Relaxed crystal structures

Fe32O35 (P1), relaxed in r2SCAN+U:
{"group": "P1", "cell": {"a": 3.066, "b": 13.221, "c": 18.178, "alpha": 104.5, "beta": 95.22, "gamma": 96.79}, "sites": [["Fe", "1a", 0, 0, 0], ["Fe", "1a", -0.0107, 0.9005, 0.1352], ["Fe", "1a", 0.0794, 0.7222, 0.4304], ["Fe", "1a", 0.0918, 0.6238, 0.5715], ["Fe", "1a", 0.1193, 0.5396, 0.6987], ["Fe", "1a", 0.1748, 0.4736, 0.8529], ["Fe", "1a", 0.1906, 0.3658, 0.0001], ["Fe", "1a", 0.2008, 0.2874, 0.1337], ["Fe", "1a", 0.2272, 0.2117, 0.2868], ["Fe", "1a", 0.2635, 0.1238, 0.426], ["Fe", "1a", 0.2952, 0.0395, 0.567], ["Fe", "1a", 0.3253, 0.9567, 0.7127], ["Fe", "1a", 0.3414, 0.8661, 0.8554], ["Fe", "1a", 0.3917, 0.781, -0.0035], ["Fe", "1a", 0.4551, 0.7157, 0.1507], ["Fe", "1a", 0.4653, 0.6286, 0.2828], ["Fe", "1a", 0.4699, 0.5226, 0.4249], ["Fe", "1a", 0.5413, 0.3515, 0.7097], ["Fe", "1a", 0.5583, 0.2715, 0.8558], ["Fe", "1a", 0.5965, 0.0991, 0.1448], ["Fe", "1a", 0.6242, -0.0045, 0.2819], ["Fe", "1a", 0.6296, 0.9072, 0.4138], ["Fe", "1a", 0.6878, 0.8365, 0.5679], ["Fe", "1a", 0.757, 0.7583, 0.713], ["Fe", "1a", 0.7809, 0.6704, 0.8551], ["Fe", "1a", 0.7974, 0.5766, -0.0006], ["Fe", "1a", 0.8228, 0.4981, 0.141], ["Fe", "1a", 0.8489, 0.4126, 0.2791], ["Fe", "1a", 0.8924, 0.3308, 0.4348], ["Fe", "1a", 0.8929, 0.2529, 0.5688], ["Fe", "1a", 0.9312, 0.153, 0.7101], ["Fe", "1a", 0.9642, 0.0745, 0.8637], ["O", "1a", 0.0367, 0.3181, 0.7881], ["O", "1a", 0.0458, 0.3903, 0.6493], ["O", "1a", 0.0748, 0.2333, 0.9123], ["O", "1a", 0.0552, 0.1283, 0.0769], ["O", "1a", 0.1431, 0.0639, 0.2174], ["O", "1a", 0.1545, 0.9791, 0.3636], ["O", "1a", 0.1587, 0.8871, 0.5038], ["O", "1a", 0.208, 0.7849, 0.6382], ["O", "1a", 0.2598, 0.6202, 0.9197], ["O", "1a", 0.3005, 0.7148, 0.7838], ["O", "1a", 0.3072, 0.5262, 0.0688], ["O", "1a", 0.3441, 0.4671, 0.2097], ["O", "1a", 0.3771, 0.3673, 0.358], ["O", "1a", 0.3595, 0.2727, 0.4908], ["O", "1a", 0.3858, 0.1899, 0.6401], ["O", "1a", 0.4738, 0.1246, 0.7858], ["O", "1a", 0.46, 0.0172, 0.9286], ["O", "1a", 0.4862, 0.8662, 0.1968], ["O", "1a", 0.4999, 0.9424, 0.0611], ["O", "1a", 0.5614, 0.6732, 0.4979], ["O", "1a", 0.5847, 0.7562, 0.3669], ["O", "1a", 0.6267, 0.5945, 0.6486], ["O", "1a", 0.6649, 0.5163, 0.7746], ["O", "1a", 0.6754, 0.422, 0.9247], ["O", "1a", 0.7324, 0.3484, 0.0781], ["O", "1a", 0.7069, 0.2646, 0.214], ["O", "1a", 0.7465, 0.1618, 0.3597], ["O", "1a", 0.7764, 0.092, 0.4965], ["O", "1a", 0.8256, 0.9241, 0.786], ["O", "1a", 0.8299, 0.9926, 0.644], ["O", "1a", 0.8586, 0.8307, 0.9311], ["O", "1a", 0.9239, 0.7288, 0.0611], ["O", "1a", 0.929, 0.6441, 0.2014], ["O", "1a", 0.9624, 0.558, 0.3544], ["O", "1a", 0.9836, 0.4928, 0.4854]]}

Fe2O3 (Ia-3), relaxed in r2SCAN+U:
{"group": "Ia-3", "cell": {"a": 9.422}, "sites": [["Fe", "8a", 0, 0, 0], ["Fe", "24d", 0.284, 0, 0.25], ["O", "48e", 0.0944, 0.1424, 0.6314]]}

Fe3O2(O2)3 (R-3m), relaxed in HSE06:
{"group": "R-3m", "cell": {"a": 6.611, "c": 9.422}, "sites": [["Fe", "9d", 0.5, 0, 0.5], ["O", "6c", 0, 0, 0.1376], ["O", "18f", 0.3968, 0, 0]]}

Fe2O3 (Ia-3), relaxed in HSE06:
{"group": "Ia-3", "cell": {"a": 9.389}, "sites": [["Fe", "8a", 0, 0, 0], ["Fe", "24d", 0.2841, 0, 0.25], ["O", "48e", 0.0944, 0.1424, 0.6315]]}

Fe9O10 (P-1), relaxed in r2SCAN+U:
{"group": "P-1", "cell": {"a": 7.552, "b": 3.068, "c": 8.895, "alpha": 89.74, "beta": 102.07, "gamma": 90.51}, "sites": [["Fe", "1h", 0.5, 0.5, 0.5], ["Fe", "2i", 0.2669, 0.4556, 0.9066], ["Fe", "2i", 0.0941, 0.5152, 0.2871], ["Fe", "2i", 0.414, 0.0093, 0.1996], ["Fe", "2i", 0.2, -0.0059, 0.5973], ["O", "1d", 0.5, 0, 0], ["O", "1g", 0, 0.5, 0.5], ["O", "2i", 0.2487, 0.5097, 0.131], ["O", "2i", 0.106, -0.0067, 0.7922], ["O", "2i", 0.3113, 0.0219, 0.4048], ["O", "2i", 0.4057, 0.4977, 0.71]]}

FeO (P-1), relaxed in r2SCAN+U:
{"group": "P-1", "cell": {"a": 10.142, "b": 10.163, "c": 10.212, "alpha": 100.42, "beta": 113.74, "gamma": 114.39}, "sites": [["Fe", "1g", 0, 0.5, 0.5], ["Fe", "2i", -0.0012, 0.1627, 0.16], ["Fe", "2i", 0.0795, 0.0636, 0.6785], ["Fe", "2i", 0.0765, 0.3966, 0.0114], ["Fe", "2i", 0.0804, 0.7338, 0.3492], ["Fe", "2i", 0.1574, 0.2978, 0.5243], ["Fe", "2i", 0.1544, 0.629, 0.8602], ["Fe", "2i", 0.1556, 0.9619, 0.1939], ["Fe", "2i", 0.2245, 0.5247, 0.3701], ["Fe", "2i", 0.2288, 0.8574, 0.7045], ["Fe", "2i", 0.2334, 0.1946, 0.0372], ["Fe", "2i", 0.3035, 0.0905, 0.5504], ["Fe", "2i", 0.3069, 0.7563, 0.2169], ["Fe", "2i", 0.3069, 0.4238, 0.8863], ["Fe", "2i", 0.3825, 0.653, 0.7328], ["Fe", "2i", 0.3915, 0.3224, 0.3968], ["Fe", "2i", 0.387, 0.9861, 0.065], ["Fe", "2i", 0.4586, 0.2146, 0.9101], ["Fe", "2i", 0.4622, 0.5536, 0.2437], ["Fe", "2i", 0.4654, 0.8846, 0.5756], ["O", "1a", 0, 0, 0], ["O", "2i", 0.0072, 0.6828, 0.6785], ["O", "2i", 0.0624, 0.5596, 0.1712], ["O", "2i", 0.0759, 0.217, 0.845], ["O", "2i", 0.0671, 0.8967, 0.5165], ["O", "2i", 0.1353, 0.4525, 0.6803], ["O", "2i", 0.1606, 0.7939, 0.0355], ["O", "2i", 0.1731, 0.1385, 0.3669], ["O", "2i", 0.2318, 0.3731, 0.2037], ["O", "2i", 0.237, 0.0307, 0.8726], ["O", "2i", 0.2373, 0.6835, 0.542], ["O", "2i", 0.2975, 0.9158, 0.3847], ["O", "2i", 0.3167, 0.5906, 0.0464], ["O", "2i", 0.315, 0.2704, 0.7262], ["O", "2i", 0.3779, 0.8216, 0.9023], ["O", "2i", 0.3748, 0.1438, 0.2179], ["O", "2i", 0.3872, 0.4882, 0.5625], ["O", "2i", 0.454, 0.7247, 0.4068], ["O", "2i", 0.446, 0.0378, 0.7267], ["O", "2i", 0.4699, 0.3833, 0.0875]]}
